Relaxed surfaces of Ca2Ag2Hg (C2/m)

Miller indices refer to the conventional cell with roughly a = 8.9 Å, b = 7.3 Å, c = 7.6 Å, beta = 106.9°. A slab's termination, or an adsorbate's site, needn't be the most stable one. Unless it was free, the lattice is the bulk crystal's, which may come from another functional.

A (011) slab (16 Ag, 16 Ca and 8 Hg atoms), relaxed in PBEsol:
40
Lattice="8.9033 0 0 2.2216 10.3108 0 0 0 24.3843" pbc="T T F"
Ag 2.161 8.62 7.729
Ag 6.68 8.288 8.1
Ca 9.096 6.292 8.194
Ca 4.624 1.352 8.282
Ca 4.223 6.427 8.287
Ca 8.747 1.454 8.391
Hg 6.674 3.868 8.432
Ag 4.461 9.753 8.605
Hg 2.238 3.703 8.694
Ag 8.894 9.457 9.113
Ag 6.638 6.218 10.051
Ag 2.204 5.805 10.546
Hg 2.231 1.439 10.723
Ca 2.505 9.013 10.814
Ca 4.693 3.842 10.88
Hg 6.695 1.218 11.027
Ca 8.632 4.009 11.001
Ca 6.407 9.203 11.016
Ag 8.893 7.352 11.168
Ag 4.481 6.827 11.707
Ag 2.184 3.589 12.677
Ag 6.675 3.064 13.216
Ca 9.162 1.213 13.368
Ca 6.936 6.407 13.383
Hg 8.873 9.198 13.358
Ca 1.972 6.573 13.504
Ca 4.16 1.403 13.57
Hg 4.434 8.976 13.661
Ag 4.461 4.61 13.838
Ag 8.93 4.198 14.333
Ag 6.674 0.958 15.271
Hg 4.427 6.712 15.691
Ag 2.204 0.662 15.779
Hg 8.895 6.548 15.952
Ca 6.821 8.961 15.994
Ca 2.442 3.989 16.097
Ca 2.041 9.063 16.102
Ca 6.473 4.123 16.19
Ag 8.889 2.127 16.284
Ag 4.503 1.796 16.655

A (110) slab (12 Ag, 12 Ca and 6 Hg atoms), relaxed in PBEsol:
30
Lattice="5.7479 0 0 1.7206 7.4432 0 0 0 29.9501" pbc="T T F"
Ca 5.955 5.348 7.58
Ag 3.092 4.492 7.918
Ca 4.1 1.558 8.221
Hg 2.835 7.245 8.355
Ag 1.282 2.59 8.748
Ag 4.943 3.933 10.012
Hg 5.051 6.732 10.578
Ca 2.053 4.971 10.735
Ag 3.184 2.1 11.103
Ca 0.336 1.13 11.323
Ca 4.83 4.271 13.064
Ag 1.974 3.262 13.343
Ca 3.088 0.357 13.707
Hg 1.857 6.093 13.797
Ag 5.954 1.437 14.402
Ag 3.82 2.816 15.548
Ca 0.939 3.896 16.243
Hg 3.89 5.603 16.153
Ag 2.052 0.99 16.607
Ca 6.665 7.425 16.886
Ca 3.691 3.122 18.627
Ag 0.842 2.153 18.847
Ca 3.694 6.725 19.215
Hg 6.444 4.964 19.372
Ag 4.831 0.32 19.938
Ag 2.745 1.663 21.202
Hg 2.912 4.451 21.595
Ca 5.674 2.695 21.729
Ag 2.655 7.204 22.032
Ca 5.54 6.348 22.37

A (001) slab (8 Ag, 8 Ca and 4 Hg atoms), relaxed in PBEsol with the first 8 atoms held:
20
Lattice="5.7479 0 0 -1.1475 5.6322 0 0 0 27.9727" pbc="T T F"
Ca 5.517 0.189 11.228
Ca 2.518 2.638 11.487
Hg -0.419 2.999 13.153
Hg 1.579 5.444 13.153
Ca 5.536 0.173 14.819
Ca 2.538 2.622 15.079
Ag -0.321 3.082 16.019
Ag 1.517 5.332 16.019
Ca 0.353 4.407 7.594
Ca 4.24 1.231 7.908
Ag 1.391 1.689 8.665
Ag 3.223 3.932 8.665
Ag -0.367 3.11 10.278
Ag 1.48 5.371 10.278
Ag 0.904 1.144 17.528
Ag 3.66 4.518 17.528
Ca 3.794 1.596 18.631
Ca 0.806 4.037 18.828
Hg 0.972 1.142 20.359
Hg 3.675 4.452 20.359

A (001) slab (16 Ag, 16 Ca and 8 Hg atoms), relaxed in PBEsol:
40
Lattice="7.2723 0 0 0 8.9033 0 0 0 29.6387" pbc="T T F"
Hg 2.165 0.011 7.664
Hg 5.107 0.011 7.664
Ca 0 6.956 9.148
Ca 3.636 2.548 9.209
Ca 0 1.921 9.369
Ca 3.636 6.422 9.523
Ag 1.431 4.438 10.319
Ag 5.841 4.438 10.319
Ag 2.156 0 10.486
Ag 5.117 0 10.486
Ag 2.173 2.306 11.944
Ag 5.099 2.306 11.944
Ag 1.445 6.678 11.943
Ag 5.827 6.678 11.943
Ca 0 0.31 12.891
Ca 3.636 4.762 12.938
Ca 0 4.184 13.137
Ca 3.636 8.652 13.172
Hg 2.038 2.241 14.818
Hg 5.234 2.241 14.818
Hg 1.598 6.654 14.82
Hg 5.674 6.654 14.82
Ca 0 0.243 16.467
Ca 3.636 4.711 16.501
Ca 0 4.133 16.701
Ca 3.636 8.585 16.748
Ag 2.191 2.217 17.695
Ag 5.081 2.217 17.695
Ag 1.463 6.589 17.695
Ag 5.809 6.589 17.695
Ag 1.48 8.895 19.153
Ag 5.792 8.895 19.153
Ag 2.205 4.457 19.32
Ag 5.067 4.457 19.32
Ca 0 2.473 20.115
Ca 3.636 6.973 20.269
Ca 0 6.347 20.43
Ca 3.636 1.939 20.49
Hg 1.471 8.884 21.975
Hg 5.801 8.884 21.975

A (201) slab (16 Ag, 16 Ca and 8 Hg atoms), relaxed in PBEsol:
40
Lattice="7.2723 0 0 -3.6362 9.8974 0 0 0 27.5589" pbc="T T F"
Ag 2.243 2.119 7.491
Ag 5.029 2.119 7.491
Ca 3.636 9.802 8.169
Ca 0 4.242 8.696
Ca 0 9.576 8.772
Hg -2.116 6.805 9.074
Hg 2.116 6.805 9.074
Ca 3.636 3.949 9.537
Ag 1.432 1.862 10.123
Ag 5.84 1.862 10.123
Ag -2.178 9.076 10.811
Ag 2.178 9.076 10.811
Ca 0 6.775 11.428
Ca 3.636 6.613 12.039
Hg 1.615 3.895 12.133
Hg 5.657 3.895 12.133
Ca 3.636 1.193 12.26
Ca 0 1.023 12.817
Ag -1.451 8.693 13.462
Ag 1.451 8.693 13.462
Ag -1.451 5.992 14.097
Ag 1.451 5.992 14.097
Ca 3.636 3.764 14.742
Ca 0 3.595 15.299
Hg 2.021 0.892 15.426
Hg 5.252 0.892 15.426
Ca 3.636 8.072 15.52
Ca 0 7.909 16.131
Ag 2.178 5.609 16.748
Ag 5.094 5.609 16.748
Ag 2.204 2.925 17.436
Ag 5.068 2.925 17.436
Ca 0 0.839 18.022
Hg -2.116 7.88 18.484
Hg 2.116 7.88 18.484
Ca 0 5.109 18.787
Ca 3.636 0.545 18.863
Ca 3.636 4.883 19.39
Ag 1.393 2.669 20.068
Ag 5.88 2.669 20.068

A (111) slab (12 Ag, 12 Ca and 6 Hg atoms), relaxed in PBEsol:
30
Lattice="5.7479 0 0 2.8681 10.1467 0 0 0 26.2743" pbc="T T F"
Ca 3.313 8.605 7.525
Ag 6.226 9.411 7.933
Ag 5.015 1.431 7.955
Hg 3.049 5.082 8.504
Ca 2.082 2.033 8.927
Ca 5.959 6.497 9.062
Hg 5.049 3.393 10.013
Ag 3.044 7.24 10.266
Ag 4.829 9.301 10.277
Ca 4.823 0.153 10.645
Ca 2.044 4.563 11.606
Ag 4.884 5.593 11.863
Ag 6.63 7.726 11.909
Hg 1.925 1.282 12.178
Ca 3.784 8.218 13.09
Ca 4.83 2.689 13.185
Hg 6.69 9.625 14.096
Ag 1.985 3.181 14.366
Ag 3.731 5.314 14.411
Ca 6.571 6.345 14.668
Ca 0.924 0.608 15.629
Ag 3.786 1.606 15.997
Ag 5.571 3.668 16.008
Hg 3.566 7.515 16.261
Ca 2.656 4.411 17.212
Ca 6.533 8.874 17.347
Hg 5.566 5.826 17.77
Ag 2.389 1.497 18.341
Ag 3.6 9.477 18.32
Ca 5.302 2.303 18.749

A (31-1) slab (16 Ag, 16 Ca and 8 Hg atoms), relaxed in PBEsol:
40
Lattice="8.4629 0 0 -2.603 10.2212 0 0 0 24.8155" pbc="T T F"
Ag -1.197 7.033 7.561
Ca 3.942 2.829 7.844
Ag 2.462 9.843 7.966
Ca 0.738 4.711 8.143
Hg 4.978 8.576 8.092
Ag 6.152 4.645 8.548
Ca -0.608 9.935 8.627
Ca 7.257 1.538 8.94
Ag 1.231 7.512 8.97
Hg 3.629 5.932 9.059
Ag 4.282 1.059 10.213
Hg 1.811 2.566 10.257
Ca 6.637 6.972 10.444
Ag -0.697 3.894 10.723
Ca 3.459 8.794 10.806
Ag 0.426 8.853 11.307
Ca 4.69 3.964 11.354
Ca 1.565 5.8 11.649
Hg -2.108 10.198 11.593
Ag 6.518 1.49 11.839
Ag 7.026 5.294 12.977
Ca 3.517 0.984 13.166
Hg 4.586 6.808 13.222
Ca 0.392 2.82 13.461
Ag 2.052 8.152 13.508
Ca -0.981 8.211 14.01
Ag 5.779 2.89 14.093
Ca 4.304 10.033 14.372
Hg 3.27 4.217 14.559
Ag 0.799 5.725 14.602
Hg 1.453 0.852 15.756
Ag 1.247 9.493 15.846
Ca 6.287 5.246 15.876
Ca 3.087 7.07 16.189
Ag 7.392 2.139 16.268
Ca 4.343 2.073 16.673
Hg 5.963 8.429 16.724
Ag 0.017 7.162 16.85
Ca 1.139 3.955 16.971
Ag 3.676 9.972 17.255

A (10-1) slab (16 Ag, 16 Ca and 8 Hg atoms), relaxed in PBEsol:
40
Lattice="7.2723 0 0 0 9.9031 0 0 0 27.6161" pbc="T T F"
Ag 2.247 7.757 7.467
Ag 5.026 7.757 7.467
Ca 0 9.772 8.325
Ca 3.636 0.483 8.651
Hg 1.512 3.075 9.128
Hg 5.76 3.075 9.128
Ca 3.636 5.519 9.185
Ca 0 6.028 9.169
Ag 2.098 8.074 10.177
Ag 5.175 8.074 10.177
Ag 1.44 0.79 10.812
Ag 5.833 0.79 10.812
Ca 3.636 2.856 11.622
Ca 0 3.5 11.935
Hg 2.058 5.996 12.143
Hg 5.214 5.996 12.143
Ca 0 8.497 12.494
Ca 3.636 9.08 12.627
Ag 1.456 1.227 13.525
Ag 5.816 1.227 13.525
Ag 2.18 3.887 14.091
Ag 5.092 3.887 14.091
Ca 0 5.937 14.989
Ca 3.636 6.521 15.122
Hg 1.578 9.022 15.473
Hg 5.694 9.022 15.473
Ca 3.636 1.614 15.681
Ca 0 2.258 15.994
Ag 2.197 4.325 16.804
Ag 5.076 4.325 16.804
Ag 1.538 6.944 17.439
Ag 5.734 6.944 17.439
Ca 3.636 8.989 18.447
Ca 0 9.498 18.431
Hg 2.124 2.04 18.488
Hg 5.148 2.04 18.488
Ca 0 4.632 18.965
Ca 3.636 5.246 19.291
Ag 1.389 7.261 20.149
Ag 5.883 7.261 20.149

A (110) slab (12 Ag, 12 Ca and 6 Hg atoms), relaxed in PBEsol:
30
Lattice="5.7479 0 0 1.7206 7.4432 0 0 0 30.5147" pbc="T T F"
Ag 3.858 2.807 7.634
Ca 0.931 3.765 8.187
Hg 3.836 5.547 8.388
Ag 2.173 0.923 8.671
Ca 6.743 7.433 8.841
Ca 3.67 3.142 10.575
Ag 0.811 2.144 10.793
Hg 6.496 4.992 11.162
Ca 3.659 6.703 11.307
Ag 4.8 0.328 11.909
Ag 2.653 1.743 13.041
Ca 5.531 2.831 13.709
Hg 2.656 4.544 13.712
Ag 2.622 7.374 14.162
Ca 5.526 6.369 14.439
Ca 2.526 2.137 16.075
Ag 5.431 1.131 16.353
Hg 5.396 3.961 16.803
Ca 2.521 5.674 16.806
Ag 5.4 6.762 17.474
Ag 1.532 0.734 18.605
Ca 4.393 1.803 19.207
Hg 1.556 3.514 19.352
Ag 1.494 6.362 19.721
Ca 4.382 5.364 19.94
Ca 1.309 1.073 21.673
Ag 4.158 0.139 21.844
Hg 4.217 2.959 22.126
Ca 1.373 4.741 22.328
Ag 4.195 5.699 22.88

A (22-3) slab (24 Ag, 24 Ca and 12 Hg atoms), relaxed in PBEsol:
60
Lattice="5.7479 0 0 -0.0011 20.3007 0 0 0 26.8193" pbc="T T F"
Ca 0.139 3.602 7.583
Ca 2.624 14.287 7.667
Ag 5.568 13.23 8.129
Ag 4.435 0.922 8.283
Ag 3.051 3.287 8.457
Hg 4.956 7.127 8.454
Ag 1.848 11.417 8.583
Hg 2.442 17.526 8.779
Ca 4.673 10.235 8.917
Ca 1.516 0.336 9.155
Ca 5.389 16.005 9.497
Ca 2.07 6.138 9.557
Ag 4.917 4.86 10.089
Ag 3.737 12.915 10.141
Hg 4.449 19.195 10.294
Ag 1.316 3.162 10.549
Hg 1.71 9.316 10.465
Ag 2.542 15.37 10.559
Ca 4.21 2.014 11.094
Ca 0.866 12.636 11.123
Ca 4.794 7.68 11.579
Ca 1.493 18.219 11.797
Ag 3.14 4.784 12.164
Hg 3.893 10.962 12.209
Ag 4.359 16.999 12.159
Hg 1.309 1.078 12.517
Ag 1.937 7.294 12.473
Ag 0.782 15.326 12.652
Ca 3.654 14.119 13.14
Ca 0.314 4.453 13.164
Ca 0.946 10.09 13.679
Ca 4.285 19.756 13.655
Ag 3.817 8.883 14.167
Hg 3.292 2.83 14.302
Ag 2.663 16.915 14.347
Hg 0.706 13.246 14.61
Ag 0.24 7.21 14.66
Ag 1.459 19.425 14.655
Ca 3.107 5.99 15.022
Ca 5.553 16.529 15.241
Ca 0.39 1.894 15.725
Ca 3.734 11.572 15.696
Ag 3.284 0.746 16.27
Ag 2.057 8.839 16.26
Hg 2.889 14.893 16.355
Hg 0.151 5.014 16.525
Ag 0.862 11.294 16.678
Ag 5.43 19.349 16.73
Ca 4.958 8.204 17.322
Ca 2.529 18.071 17.263
Ca 3.084 3.572 17.664
Ca 5.675 13.973 17.902
Hg 2.157 6.682 18.04
Ag 2.752 12.792 18.236
Ag 1.55 0.621 18.362
Hg 5.391 17.081 18.365
Ag 0.165 2.986 18.537
Ag 4.779 10.979 18.69
Ca 4.461 0.306 19.236
Ca 1.975 9.921 19.153

A (312) slab (24 Ag, 24 Ca and 12 Hg atoms), relaxed in PBEsol:
60
Lattice="10.5442 0 0 0.9444 11.7439 0 0 0 26.1956" pbc="T T F"
Ca 7.625 2.951 7.619
Ag 0.664 7 8
Ca 7.321 11.129 8
Ag 8.717 8.205 8.124
Hg 4.237 1.837 8.16
Ag 10.126 4.557 8.545
Ca 0.994 1.869 8.686
Ag 7.614 5.692 8.822
Ca 0.893 9.896 8.984
Hg 3.932 11.01 8.98
Ca 5.834 8.133 9.421
Ag 8.795 0.658 9.497
Ca 4.721 4.586 9.742
Ag 6.301 1.727 10.034
Hg 2.532 7.26 10.025
Ag 8.685 9.825 10.378
Hg 1.482 4.333 10.709
Ca 9.848 6.935 10.659
Ag 6.144 10.843 10.813
Ca 8.86 3.4 11.024
Ca 3.418 1.537 11.371
Ag 7.055 5.825 11.524
Hg 0.188 0.656 11.632
Ca 3.259 9.781 11.798
Ag 4.567 6.911 11.923
Ag 6.097 3.228 12.333
Ca 7.447 0.358 12.524
Hg 10.584 9.53 12.525
Ag 3.567 4.291 12.671
Ca 7.283 8.594 12.91
Ca 1.811 6.718 13.286
Ag 5.527 11.021 13.524
Ca 0.702 3.21 13.672
Hg 9.054 5.782 13.671
Ag 2.052 0.34 13.862
Ag 4.527 8.401 14.273
Ca 5.834 5.531 14.398
Hg 7.962 2.912 14.563
Ag 2.039 9.487 14.671
Ca 4.731 2.031 14.825
Ca 9.833 0.168 15.171
Ag 2.949 4.469 15.382
Ca 9.79 8.377 15.536
Hg 7.612 10.979 15.486
Ag 10.953 5.487 15.817
Ag 1.848 1.841 16.161
Hg 6.561 8.052 16.171
Ca 4.373 10.726 16.454
Ag 9.899 2.91 16.699
Ca 3.26 7.179 16.774
Hg 5.162 4.302 17.215
Ca 8.201 5.416 17.212
Ag 1.48 9.62 17.374
Ca 7.155 1.699 17.51
Ag 9.512 10.755 17.65
Hg 3.912 1.731 18.036
Ag 10.921 7.106 18.072
Ca 1.773 4.183 18.195
Ag 8.43 8.312 18.196
Ca 0.525 0.617 18.577
